Relaxed structures: Pt3Pd on amorphous HfSiO4

The learned potential PET-MAD made the oxide and the electrode by melting and quenching. DFT then relaxed the atoms toward forces of 0.1 eV/Å.

A periodic stack of oxide and electrode (Hf19O76Pd20Pt61Si19), relaxed in r2SCAN:
195
Lattice="10.5 0 0 0 10.5 0 0 0 27.9468" pbc="T T T"
O 5.676 2.82 0.02
O 4.332 0.456 0.183
Hf 8.048 6.156 0.288
O 1.785 9.294 0.313
O 4.359 8.004 0.624
O 9.561 2.652 0.787
O 8.844 10.134 1.076
O 4.007 4.37 1.23
Si 5.559 3.763 1.304
O 6.609 5.019 1.381
Hf 0.607 6.469 1.41
O 2.72 6.346 1.744
O 9.383 5.498 1.76
Si 1.628 9.445 1.906
Hf 9.665 1.323 2.096
O 1.278 4.297 2.109
O 7.613 7.386 2.13
Si 2.807 4.812 2.317
O 0.44 8.368 2.296
Si 4.487 8.435 2.252
O 1.039 0.402 2.423
O 5.66 9.541 2.391
Hf 7.584 9.35 2.485
O 3.047 9.119 2.593
O 5.762 2.931 2.659
O 7.811 1.221 3.017
O 4.932 7.176 3.211
Hf 7.252 5.82 3.473
O 0.75 6.282 3.524
O 10.389 2.338 3.691
Si 6.985 2.502 3.663
O 8 3.825 3.652
Hf 10.232 4.5 3.692
O 3.356 4.496 3.776
O 8.723 9.083 4.025
O 8.968 6.149 4.407
Hf 10.259 7.873 4.353
Hf 1.32 1.079 4.556
O 1.224 9.466 4.653
O 3.118 1.534 4.984
O 6.265 2.228 5.071
O 6.239 5.89 5.136
O 4.264 9.061 5.055
O 1.085 4.202 5.16
Si 2.625 4.707 5.262
Hf 4.635 7.1 5.306
O 2.879 6.272 5.576
Hf 4.631 2.159 6.212
O 3.509 3.825 6.271
Si 1.036 9.505 6.332
O 0.613 0.581 6.365
O 10.491 8.253 6.366
Si 4.065 9.383 6.629
O 2.469 9.278 7.039
O 4.657 0.317 7.073
Pd 6.743 4.812 7.245
O 4.822 8.038 7.186
Pd 9.109 7.008 7.622
Pt 9.328 4.328 7.753
Pd 2.295 3.227 8.324
Pt 5.231 3.102 8.79
Pd 7.872 0.45 9.329
Pd 5.242 0.532 9.266
Pd 5.164 5.662 9.325
Pt 7.756 3.058 9.429
Pd 5.203 8.298 9.402
Pt 10.472 0.419 9.538
Pt 7.802 5.746 9.55
Pd 10.482 8.324 9.516
Pt 7.826 8.387 9.464
Pd 2.622 0.575 9.599
Pt 0.046 2.993 9.631
Pt 2.65 5.503 9.636
Pt 0.064 5.661 9.62
Pt 2.581 8.219 9.636
Pt 3.459 2.995 10.629
Pt 6.257 1.774 11.357
Pt 6.21 4.349 11.444
Pd 6.519 9.658 11.448
Pt 3.919 9.682 11.533
Pd 9.026 1.721 11.568
Pd 3.921 6.837 11.592
Pt 6.509 6.994 11.56
Pt 9.148 6.983 11.645
Pt 1.29 9.593 11.591
Pt 9.139 9.619 11.607
Pt 1.329 1.737 11.662
Pd 1.412 4.29 11.724
Pt 9.075 4.328 11.652
Pt 1.293 6.917 11.662
Pt 4.366 3.016 13.072
Pt 5.19 0.486 13.519
Pt 7.636 3.031 13.549
Pt 2.603 0.525 13.6
Pt 10.453 2.986 13.645
Pt 5.186 5.561 13.61
Pt 5.242 8.293 13.627
Pt 7.823 0.428 13.675
Pt 10.442 0.408 13.712
Pt 2.605 5.513 13.693
Pd 10.474 5.62 13.721
Pt 7.821 5.652 13.701
Pd 2.621 8.266 13.671
Pt 7.867 8.289 13.72
Pt 0.003 8.259 13.757
Pt 3.899 1.687 15.617
Pt 6.561 1.674 15.632
Pt 1.235 1.674 15.668
Pt 9.162 4.192 15.696
Pd 1.286 4.258 15.705
Pt 3.903 4.266 15.653
Pt 6.513 4.293 15.698
Pt 3.953 9.562 15.749
Pt 1.304 6.904 15.83
Pt 3.951 6.904 15.756
Pt 6.586 6.93 15.845
Pt 1.334 9.552 15.814
Pt 6.591 9.558 15.795
Pt 9.214 9.599 15.808
Pd 9.199 6.906 15.863
Pt 2.607 2.945 17.745
Pt 5.217 2.936 17.723
Pt 7.845 2.933 17.703
Pt 10.474 2.929 17.713
Pt 0.015 0.309 17.833
Pt 7.899 0.32 17.79
Pt 2.606 5.549 17.848
Pd 2.647 0.331 17.884
Pd 5.282 0.336 17.856
Pt 0.003 5.55 17.917
Pt 7.909 5.531 17.89
Pt 2.67 8.178 17.89
Pt 5.267 8.197 17.901
Pt 5.245 5.553 18.018
Pt 0.047 8.179 17.973
Pt 7.909 8.18 18.054
Pd 9.133 1.617 19.677
O 5.316 5.62 20.274
Hf 7.262 6.255 20.346
O 8.483 7.879 20.533
O 8.352 4.852 21.138
O 10.119 9.804 21.591
Si 9.53 8.297 21.701
O 9.484 2.506 21.811
O 0.294 7.287 21.803
O 2.036 1.82 21.981
Hf 4.411 5.476 22.089
O 2.525 5.988 22.112
Hf 0.267 1.048 22.219
O 4.153 3.54 22.197
Si 9.204 4.069 22.244
O 6.421 6.786 22.237
O 0.169 4.726 22.477
Si 1.007 6.109 22.647
Si 3.33 2.3 22.845
O 4.234 0.982 23.081
O 8.661 8.076 23.069
O 6.303 9.275 23.219
Si 7.058 7.859 23.286
O 6.914 1.878 23.612
O 8.362 4.09 23.64
O 4.705 5.863 24.03
O 0.344 0.703 24.137
Hf 5.734 0.427 24.154
O 2.826 2.819 24.318
O 0.972 6.423 24.265
Si 7.393 3.118 24.518
O 6.974 7.365 24.862
O 6.143 3.983 25.132
Si 5.07 5.154 25.398
Si 0.751 0.053 25.546
O 8.274 2.509 25.727
O 0.174 8.971 25.702
O 5.268 1.333 25.848
Si 2.582 3.343 25.803
O 7.749 9.771 25.825
O 2.333 10.456 25.79
O 5.223 9.104 25.942
O 1.005 3.525 26.048
O 3.511 4.723 26.004
Si 6.71 8.489 26.001
Hf 0.937 7.086 26.064
O 2.844 7.587 26.343
O 10.289 0.681 26.737
Hf 9.727 3.12 26.821
O 5.413 5.975 26.784
O 3.189 2.456 27.009
O 8.89 4.917 27.004
Hf 9.185 9.389 27.147
Hf 3.521 9.493 27.078
Si 4.647 1.764 27.243
O 7.396 7.961 27.41
O 1.5 5.849 27.573
Hf 3.586 6.259 27.714
O 9.907 7.44 27.73

A periodic stack of oxide and electrode (Hf19O76Pd20Pt61Si19), relaxed in r2SCAN:
195
Lattice="10.5 0 0 0 10.5 0 0 0 26.758" pbc="T T T"
O 5.26 3.394 0.025
Si 6.873 3.476 0.207
Si 3.72 3.859 0.228
O 3.433 5.462 0.312
O 7.656 7.575 0.253
O 3.015 8.138 0.252
Si 2.675 9.733 0.385
O 10.42 5.827 0.983
Si 3.755 6.882 1.043
O 5.388 6.939 1.001
O 6.538 10.176 1.024
Si 10.065 10.146 1.052
O 1.266 10.168 1.252
O 3.813 10.439 1.281
O 9.469 8.804 1.647
O 7.487 3.142 1.662
O 3.331 3.211 1.665
Si 5.251 10.422 2.037
O 9.732 0.902 2.053
Hf 7.542 8.511 2.082
O 0.313 3.156 2.324
O 3.196 6.945 2.531
Hf 0.278 5.09 2.76
O 5.31 1.233 2.939
Hf 8.83 2.639 2.978
Hf 1.113 1.164 3.059
O 5.344 9.109 3.055
Si 3.261 3.484 3.236
O 7.408 6.958 3.299
O 2.186 4.671 3.469
O 7.961 9.784 3.643
O 2.776 2.057 3.876
O 9.254 4.414 4.002
O 4.599 3.759 4.11
O 0.741 6.631 4.249
O 1.31 10.153 4.198
O 7.603 1.863 4.352
O 10.316 1.834 4.485
Hf 2.916 6.447 4.45
Si 7.673 0.291 4.828
Hf 4.843 1.635 4.843
O 4.921 6.616 4.765
Si 7.306 6.838 4.89
Hf 5.009 8.816 5.044
O 6.166 0.101 5.429
O 8.887 6.803 5.431
O 3.055 8.21 5.389
O 3.754 0.09 5.519
O 7.004 5.3 5.476
Si 10.483 6.984 5.649
O 6.721 8.075 5.729
O 8.818 0.26 6.012
Si 9.942 1.444 6.022
Hf 4.992 4.849 6.046
Hf 1.907 9.775 6.021
O 3.081 5.251 6.085
Hf 8.842 4.68 6.215
O 0.467 8.345 6.277
O 5.257 2.859 6.405
O 0.128 5.608 6.58
O 0.797 0.917 6.729
O 9.303 2.797 6.673
Pt 5.155 2.67 8.496
Pt 8.032 2.583 8.625
Pt 7.764 5.351 8.649
Pd 2.544 5.526 8.604
Pt 3.624 0.105 8.695
Pt 6.202 0.065 8.741
Pt 5.151 5.43 8.664
Pt 10.41 5.421 8.742
Pt 0.945 0.069 8.759
Pt 8.784 10.472 8.756
Pt 7.597 8.047 8.919
Pt 4.967 8.12 8.918
Pt 10.206 8.121 8.942
Pt 2.339 8.206 8.989
Pt 2.245 1.64 10.512
Pt 10.111 1.612 10.57
Pt 3.711 3.994 10.648
Pt 1.119 4.101 10.724
Pt 4.853 1.501 10.774
Pt 7.473 1.478 10.839
Pd 6.366 4.018 10.758
Pt 9.01 4.112 10.761
Pt 3.644 6.672 10.919
Pt 6.27 6.704 10.942
Pd 8.904 6.757 10.948
Pd 1.033 6.763 10.967
Pt 0.961 9.503 11.146
Pt 3.594 9.42 11.153
Pt 6.218 9.4 11.153
Pt 8.847 9.46 11.164
Pd 2.318 2.944 12.931
Pt 10.202 2.981 12.933
Pt 4.926 2.909 12.998
Pt 7.575 2.941 13.029
Pd 2.29 5.537 13.034
Pt 4.912 5.5 12.987
Pd 7.548 5.534 13.002
Pd 10.167 5.574 13.051
Pd 2.236 0.349 13.155
Pt 4.849 0.287 13.2
Pd 7.485 0.319 13.217
Pt 10.114 0.376 13.162
Pt 4.849 8.128 13.203
Pd 2.232 8.176 13.244
Pt 7.49 8.154 13.186
Pt 10.128 8.208 13.21
Pt 6.146 4.41 15.13
Pt 3.513 1.748 15.238
Pt 0.894 1.792 15.238
Pt 0.908 4.424 15.207
Pt 3.539 4.407 15.169
Pt 8.779 4.423 15.19
Pt 6.132 1.737 15.255
Pt 8.777 1.796 15.27
Pt 3.529 7.033 15.315
Pd 6.14 7.004 15.276
Pt 8.769 7.022 15.251
Pt 0.902 7.051 15.301
Pt 8.769 9.632 15.342
Pt 3.512 9.641 15.406
Pd 6.121 9.584 15.357
Pd 0.907 9.655 15.391
Pt 2.147 3.137 17.312
Pt 4.779 3.228 17.305
Pt 7.392 3.368 17.285
Pt 7.446 0.444 17.409
Pt 10.061 0.534 17.384
Pd 10 3.393 17.42
Pd 2.162 5.886 17.375
Pt 10.035 6.177 17.45
Pt 4.785 0.392 17.513
Pd 2.181 0.488 17.548
Pt 4.835 6.011 17.502
Pt 7.436 6.086 17.451
Pt 8.724 8.559 17.74
Pt 3.504 8.473 17.77
Pt 6.117 8.455 17.793
Pd 0.886 8.563 17.846
Pt 6.162 1.887 19.181
Pd 3.442 4.514 19.292
Hf 0.62 1.975 19.59
Pd 2.321 7.148 19.663
O 9.924 3.57 19.841
O 9.635 6.257 20.144
O 10.138 0.573 20.462
O 7.491 4.618 20.589
Si 9.097 4.725 20.628
O 2.115 1.998 20.794
O 4.1 3.573 21.241
O 6.247 2.07 21.387
O 7.831 0.009 21.534
Si 10.031 6.639 21.72
Si 9.305 0.643 21.844
Hf 6.01 4.138 21.852
Si 2.939 2.704 22.002
O 1.097 7.009 21.967
O 9.647 5.073 22.172
Si 6.585 0.723 22.278
O 9.181 2.196 22.344
O 9.099 7.765 22.393
O 5.323 10.253 22.443
O 1.95 3.719 22.79
O 4.951 5.595 22.789
O 6.59 7.574 23.009
O 9.979 10.292 23.02
O 3.446 1.62 23.114
O 7.102 3.962 23.448
O 2.011 9.512 23.386
Si 5.292 6.882 23.676
Hf 1.911 7.505 23.738
Si 8.053 7.84 23.662
O 3.958 7.87 23.744
O 7.161 1.196 23.778
Hf 3.877 10.291 23.796
Hf 8.569 2.924 24.109
O 7.886 9.201 24.531
O 0.301 1.865 24.627
Hf 1.282 3.624 24.608
O 8.558 6.671 24.652
Hf 0.493 10.333 24.653
O 1.381 5.777 24.773
O 9.839 4.281 25.082
O 0.475 8.129 25.052
O 5.67 6.599 25.232
O 5.223 10.349 25.281
Hf 7.076 0.145 25.571
O 2.431 10.377 25.694
Hf 10.128 6.254 25.769
O 2.752 3.275 25.864
O 7.561 2.36 25.954
O 9.637 10.441 26.29
Si 6.516 6.524 26.601
O 7.207 5.042 26.683

A periodic stack of oxide and electrode (Hf19O76Pd20Pt61Si19), relaxed in r2SCAN:
195
Lattice="10.5 0 0 0 10.5 0 0 0 26.6525" pbc="T T T"
O 6.375 1.489 0.076
O 4.164 0.302 0.203
Hf 5.895 3.54 0.266
O 9.038 8.618 0.27
O 9.323 1.022 0.416
O 5.545 7.085 0.374
O 1.976 8.992 0.71
O 6.4 9.51 0.679
Si 5.593 0.386 0.994
O 4.19 4.807 0.969
Hf 2.374 0.679 1.179
O 2.272 6.622 1.358
O 9.136 6.417 1.454
Si 5.849 8.182 1.507
O 2.82 2.488 1.708
O 0.378 4.286 1.713
Si 9.475 1.169 2.03
O 6.698 4.296 2.041
Hf 2.283 4.409 1.955
O 4.491 8.614 2.242
O 0.593 0.954 2.413
O 5.492 0.782 2.518
O 7.015 7.777 2.495
O 8.949 2.573 2.603
Hf 9.128 4.571 2.576
Hf 8.845 8.406 2.569
O 8.73 10.354 2.608
Hf 2.493 8.118 2.7
O 2.748 10.197 3.02
O 0.521 8.343 3.277
Si 6.056 4.645 3.531
O 5.144 6.011 3.474
O 2.379 4.559 3.878
O 5.193 3.414 4.118
O 9.987 5.446 4.093
Hf 4.783 10.288 4.102
Hf 1.519 0.823 4.351
O 3.16 7.379 4.395
O 7.349 4.954 4.46
O 8.889 8.381 4.56
Si 4.741 7.054 4.688
O 5.42 8.523 4.755
O 1.032 2.585 4.927
Si 10.457 8.511 4.854
O 3.383 1.015 5.03
O 5.924 0.809 5.333
Si 1.913 3.903 5.298
O 0.546 9.933 5.376
Si 10.288 5.811 5.643
O 0.45 7.309 5.79
Hf 4.924 2.498 5.852
O 5.222 6.289 6.055
O 3.196 3.542 6.219
O 0.961 4.851 6.19
O 8.958 5.741 6.531
Hf 6.99 5.36 6.559
O 6.368 3.51 6.771
Pd 5.055 10.3 7.067
Pd 4.583 7.735 7.695
Pd 0.381 10.108 7.708
Pd 2.998 3.484 8.436
Pt 2.878 9.754 8.481
Pt 7.162 0.094 8.556
Pt 7.076 7.884 8.642
Pd 1.497 7.573 8.658
Pt 7.057 2.726 8.947
Pd 9.51 6.57 8.852
Pt 9.446 3.87 9.04
Pt 4.643 1.434 9.129
Pt 3.47 5.949 9.121
Pd 1.617 1.463 9.162
Pt 9.396 1.288 9.27
Pt 7.189 5.331 9.256
Pt 9.275 9.162 9.45
Pt 1.129 5.059 9.938
Pt 5.121 9.309 9.851
Pt 5.069 4.084 10.148
Pt 5.515 6.819 10.701
Pt 2.96 7.918 11.011
Pt 3.165 0.117 11.121
Pt 0.268 7.723 11.113
Pt 7.277 10.214 11.149
Pt 0.479 10.449 11.062
Pt 0.225 2.689 11.185
Pd 2.985 2.732 11.211
Pt 8.027 7.578 11.216
Pt 9.348 5.224 11.289
Pt 7.993 2.349 11.382
Pt 5.416 1.632 11.612
Pt 3.217 5.313 11.682
Pt 6.982 5.501 12.809
Pt 4.945 3.809 13.047
Pt 1.783 1.249 13.166
Pt 1.471 4.001 13.154
Pt 1.61 6.76 13.225
Pt 4.615 6.98 13.206
Pd 9.559 1.164 13.287
Pt 8.241 9.246 13.346
Pt 3.027 9.253 13.309
Pt 5.635 9.45 13.263
Pt 9.091 3.829 13.423
Pt 9.329 6.727 13.416
Pt 0.37 9.218 13.366
Pt 6.881 1.371 13.699
Pt 2.933 2.721 15.134
Pt 2.904 5.366 15.108
Pt 5.53 5.38 15.195
Pt 0.241 5.342 15.273
Pt 0.313 2.68 15.381
Pd 8.098 5.369 15.401
Pt 2.897 0.103 15.492
Pd 5.543 2.766 15.45
Pd 2.906 7.943 15.543
Pt 5.545 8 15.507
Pt 0.311 0.087 15.626
Pt 8.188 2.688 15.643
Pd 0.27 7.929 15.601
Pt 8.13 7.942 15.569
Pt 5.524 0.113 15.654
Pt 8.205 0.06 15.664
Pt 4.101 4.33 17.285
Pt 3.959 1.584 17.4
Pt 1.507 4.411 17.379
Pt 9.396 4.269 17.531
Pt 6.705 4.368 17.478
Pd 1.271 1.688 17.705
Pd 1.492 9.25 17.713
Pd 4.13 9.317 17.7
Pd 6.545 1.442 17.782
Pt 2.856 6.721 17.835
Pd 5.433 6.738 17.78
Pt 9.41 9.069 17.772
Pd 6.773 9.181 17.784
Pt 9.179 1.287 17.872
Pt 0.251 6.689 17.909
Pd 8.095 6.716 17.935
Pt 8.035 3.084 19.334
Si 3.473 2.093 19.482
Pt 8.334 10.279 19.78
O 1.912 1.901 19.937
O 4.011 3.551 20.024
O 3.349 8.975 20.255
O 4.31 1.202 20.715
O 1.813 6.605 20.904
Si 3.117 7.552 20.963
O 4.503 6.718 21.111
O 6.99 3.196 21.152
O 9.815 2.117 21.579
Hf 5.04 3.017 21.614
Hf 1.229 2.261 21.795
O 1.199 4.227 21.881
Hf 3.835 10.129 21.87
O 7.905 0.129 22.037
Si 1.214 5.771 22.182
O 1.831 0.247 22.278
O 6.879 6.194 22.284
O 5.643 9.357 22.309
Hf 8.091 2.126 22.449
Si 5.312 6.276 22.449
O 2.901 8.238 22.527
O 10.302 6.357 22.645
O 4.865 4.725 22.726
O 3.31 2.743 22.872
Si 7.121 9.511 22.943
O 5.925 1.795 23.112
O 8.085 8.274 23.246
Hf 8.505 6.322 23.413
O 2.332 5.942 23.469
O 8.467 4.071 23.63
O 4.699 7.077 23.764
O 0.92 1.991 23.89
O 3.708 0.011 24.017
Si 3.083 7.367 23.961
Hf 1.559 10.462 24.227
Hf 3.624 4.049 24.287
O 6.889 10.104 24.521
O 8.402 1.741 24.55
O 10.207 9.942 24.631
Hf 5.268 0.928 24.764
O 2.156 8.413 24.884
Si 8.654 3.286 25.054
Si 1.005 2.665 25.365
O 4.591 2.69 25.428
O 5.252 5.037 25.445
O 8.574 6.422 25.392
O 2.098 3.819 25.545
O 10.117 3.374 25.723
Hf 8.669 10.305 25.702
O 3.219 6.646 25.774
O 1.501 1.229 26.064
O 7.63 3.817 26.161
O 0.477 6.946 26.189
Si 4.527 5.977 26.539
Si 1.924 7.574 26.525
Si 9.415 7.034 26.607

A periodic stack of oxide and electrode (Hf19O76Pd20Pt61Si19), relaxed in r2SCAN:
195
Lattice="10.5 0 0 0 10.5 0 0 0 27.4045" pbc="T T T"
O 9.488 3.952 0.008
Hf 1.839 9.544 0.069
O 3.885 10.361 0.164
O 2.092 3.337 0.343
Si 9.005 9.232 0.309
O 5.691 8.183 0.48
O 8.678 0.325 0.569
Hf 7.717 4.537 0.679
O 1.322 0.597 1.091
O 4.43 2.15 1.126
Hf 0.406 4.71 1.064
O 2.835 8.194 1.263
O 7.31 2.572 1.631
O 8.764 8.313 1.605
Si 7.763 0.995 1.712
Hf 4.923 9.393 1.815
Hf 2.345 2.036 1.873
O 5.897 4.79 1.998
O 9.039 5.4 1.987
O 6.395 0.235 2.121
O 0.843 6.54 2.326
O 0.618 3.117 2.432
Si 2.198 7.442 2.581
O 3.482 0.029 2.822
Hf 5.437 2.94 2.794
O 8.812 0.903 3.031
Hf 9.273 7.069 3.098
O 3.435 3.312 3.241
O 3.434 6.57 3.168
O 5.533 8.314 3.363
O 1.582 8.771 3.411
Hf 5.407 6.164 3.542
O 7.405 6.729 3.828
Si 2.412 10.089 3.972
O 1.709 1.137 4.085
Hf 10.24 2.452 4.144
O 8.883 8.893 4.226
O 8.565 3.413 4.408
Si 8.705 10.478 4.403
O 5.025 1.819 4.481
O 6.018 4.265 4.457
O 7.178 10.494 4.947
O 9.939 6.188 4.973
Hf 6.799 8.388 5.079
Hf 3.033 2.672 5.157
O 0.974 3.518 5.224
O 9.722 0.816 5.334
Si 7.315 3.815 5.381
O 3.016 9.606 5.37
O 5.251 6.915 5.485
O 2.269 6.92 5.792
Hf 5.729 0.935 6.188
Hf 1.213 5.396 6.234
O 6.967 2.531 6.296
O 3.051 4.262 6.324
O 7.78 5.063 6.287
Si 8.938 6.189 6.299
O 5.474 9.365 6.316
Hf 3.808 8.039 6.372
O 8.127 7.604 6.489
O 3.8 1.488 6.595
O 10.051 5.834 7.422
Pd 8.987 1.218 7.492
Pt 8.531 9.057 8.032
Pt 2.365 3.986 8.314
Pd 2.558 9.495 8.424
Pt 3.376 1.519 8.577
Pt 6.496 0.744 8.927
Pt 0.791 0.92 8.872
Pt 2.144 6.651 8.895
Pt 4.503 7.829 9.117
Pt 4.48 5.278 9.213
Pd 8.785 6.743 9.409
Pt 0.27 8.599 9.37
Pt 8.25 2.703 9.521
Pt 6.925 4.924 9.694
Pt 0.328 3.247 9.861
Pt 6.758 8.668 9.914
Pd 8.905 0.137 9.997
Pt 5.206 2.789 10.033
Pt 4.513 10.294 10.339
Pt 2.441 4.588 10.821
Pt 2.494 8.468 10.916
Pd 2.593 1.807 10.98
Pt 0.573 6.541 11.141
Pt 9.128 4.773 11.237
Pt 0.672 10.413 11.415
Pd 9.083 8.436 11.609
Pt 7.097 6.606 11.712
Pt 4.994 4.935 11.808
Pt 9.534 1.971 11.882
Pt 7.107 3.168 11.909
Pt 7.035 10.251 12.048
Pd 4.983 8.317 12.105
Pt 5.068 1.485 12.452
Pd 2.86 6.439 12.751
Pt 0.801 4.393 12.915
Pd 3.042 10.202 12.868
Pt 3.292 3.294 13.075
Pd 0.956 8.405 13.199
Pt 1.124 1.657 13.414
Pd 9.454 6.438 13.405
Pt 9.379 10.312 13.547
Pt 7.406 8.223 13.846
Pd 8.902 3.771 13.934
Pt 7.248 1.521 14.042
Pt 5.259 6.542 14.048
Pt 5.865 3.91 14.127
Pt 5.361 9.983 14.347
Pt 3.264 8.215 14.769
Pt 3.372 1.433 14.933
Pt 3.356 4.93 15.033
Pt 1.092 6.24 14.992
Pd 7.566 5.85 15.201
Pt 1.324 10.112 15.256
Pt 9.592 1.613 15.449
Pt 9.821 8.363 15.398
Pd 1.285 3.253 15.499
Pd 7.753 10.022 15.886
Pt 5.922 7.973 16.215
Pt 5.697 1.364 16.315
Pt 7.471 3.304 16.259
Pt 9.759 4.856 16.453
Pt 5.417 5.101 16.647
Pt 3.838 9.991 16.653
Pt 3.671 3.038 17.007
Pt 3.051 6.685 16.989
Pt 8.443 7.127 17.306
Pt 0.498 6.972 17.439
Pt 10.08 10.334 17.36
Pd 1.93 1.201 17.493
Pt 10.111 2.524 17.797
Pd 1.529 4.456 17.886
Pt 7.786 1.166 18.075
Pt 1.868 9.015 18.084
Pt 7.016 9.061 18.424
Pt 4.435 8.263 18.528
Pt 5.809 2.977 18.625
Pd 8.152 4.242 18.61
Pt 6.383 6.396 18.664
Pd 5.145 0.41 18.843
Pt 4.1 4.989 18.839
Pd 9.758 8.563 19.153
O 0.674 5.241 20.386
O 3.233 4.187 20.624
O 9.022 7.06 20.791
O 7.64 9.875 20.777
O 8.752 4.37 20.933
Hf 4.887 2.945 21.077
Si 9.762 5.647 21.117
Si 1.961 4.902 21.358
O 5.623 1.103 21.529
O 8.137 1.902 21.737
Si 7.16 0.596 21.773
O 6.359 3.896 21.813
Si 7.908 3.478 22.031
O 2.429 6.3 21.986
Hf 7.985 8.335 22.083
O 1.531 3.81 22.46
O 10.135 5.697 22.671
O 6.345 7.469 22.7
O 2.569 8.746 22.925
O 7.486 10.197 23.148
O 4.014 3.417 23.328
Si 2.527 7.194 23.326
O 2.252 1.502 23.382
O 8.328 3.868 23.539
O 9.341 8.044 23.487
Si 2.396 3.08 23.618
Si 10.102 6.683 23.946
O 3.992 6.777 23.973
Si 5.608 6.871 24.018
Hf 3.017 10.306 24.026
O 6.309 5.372 24.238
O 6.381 1.937 24.314
O 1.196 6.903 24.278
O 4.899 10.034 24.45
Si 7.847 4.815 24.767
Hf 6.594 0.165 25
Hf 5.225 3.437 25.011
O 1.916 3.661 25.046
O 9.042 5.91 24.973
O 6.076 7.709 25.31
O 2.071 9.85 25.573
O 4.091 1.963 25.86
O 7.184 3.959 25.997
O 4.043 4.593 26.207
Si 2.465 4.328 26.454
O 7.867 8.893 26.535
Si 6.741 7.689 26.799
O 6.2 0.86 26.867
O 1.503 5.532 26.97
Si 4.66 1.222 27.174
O 7.373 6.294 27.217
O 10.476 8.958 27.176
